Crystal record: CsRbV2N4 (F-43m)

This crystal was built from RbVN2 (Fd-3m; itself a constructed crystal) by replacing 50% of the Rb by Cs in an ordered pattern.

The geometry is from HSE06 (our DFT code, 420 eV cutoff) under symmetry constraints. Values from r2SCAN (our DFT code) and PBEsol+SOC (our DFT code) follow a separate relaxation.

Computing times, on virtual CPUs of a shared AMD EPYC server
Method | k-points | One run
HSE06 (our DFT code) | 6×6×6 | 1.7 min on 4 CPUs
HSE06 (VASP) | 3×3×3 | not given
r2SCAN (our DFT code) | 6×6×6 | 29 s on 1 CPU
PBEsol+SOC (our DFT code) | 6×6×6 | 35 s on 1 CPU
SCAN (VASP) | 6×6×6 | not given
N12-SX (VASP) | 3×3×3 | not given
RPA@r2SCAN (VASP) | n/a | not given
One run is the wall time to compute the 8-atom cell from scratch, at fixed geometry with those k-points, plus any analysis of its bands, orbitals and charges, which differs between methods. Semilocal runs correct the energies, forces and stresses of HSE06 (VASP) and N12-SX (VASP) for a coarse k-mesh, and a single run's time leaves them out. The RPA's time for a cell covers about twenty starts of its program, on the primitive cell and several k-meshes, which count as one run.

The crystal is cubic (F-43m). Its primitive cell in JSON:
{"lattice_angstrom": [[0.0, 4.1182, 4.1182], [4.1182, 0.0, 4.1182], [4.1182, 4.1182, 0.0]], "species": ["N", "N", "N", "N", "V", "V", "Cs", "Rb"], "fractional": [[0.1251, 0.1251, 0.1251], [0.6248, 0.1251, 0.1251], [0.1251, 0.1251, 0.6248], [0.1251, 0.6248, 0.1251], [0.0, 0.0, 0.0], [0.25, 0.25, 0.25], [0.75, 0.75, 0.75], [0.5, 0.5, 0.5]]}

Band gap (eV): HSE06 gives 1.31, r2SCAN gives 0.78, PBEsol+SOC gives 0.57
Formation energy (eV/atom): HSE06 gives −0.800, r2SCAN gives −0.957, PBEsol+SOC gives −0.842
Volume per atom (Å³): HSE06 gives 17.46, r2SCAN gives 17.72, PBEsol+SOC gives 17.56
Bulk modulus (GPa): PBEsol+SOC gives 112
Harmonic-mean electron mass (m_e): r2SCAN gives 0.256, PBEsol+SOC gives 0.208

In HSE06 the gap is nearly direct; the conduction edge is mainly V d.

At 0 K, HSE06 finds no imaginary vibration at the zone centre, though PBEsol in the program VASP finds a vibration that is very soft or unstable. The RPA's numerical error is about 5 meV per atom in a crystal with a clear gap and 15 in one without, or at times three times that, so it doesn't resolve smaller differences. In RPA@r2SCAN (VASP), at the HSE06 geometry, this crystal's formation energy from the elements is −0.700 eV/atom.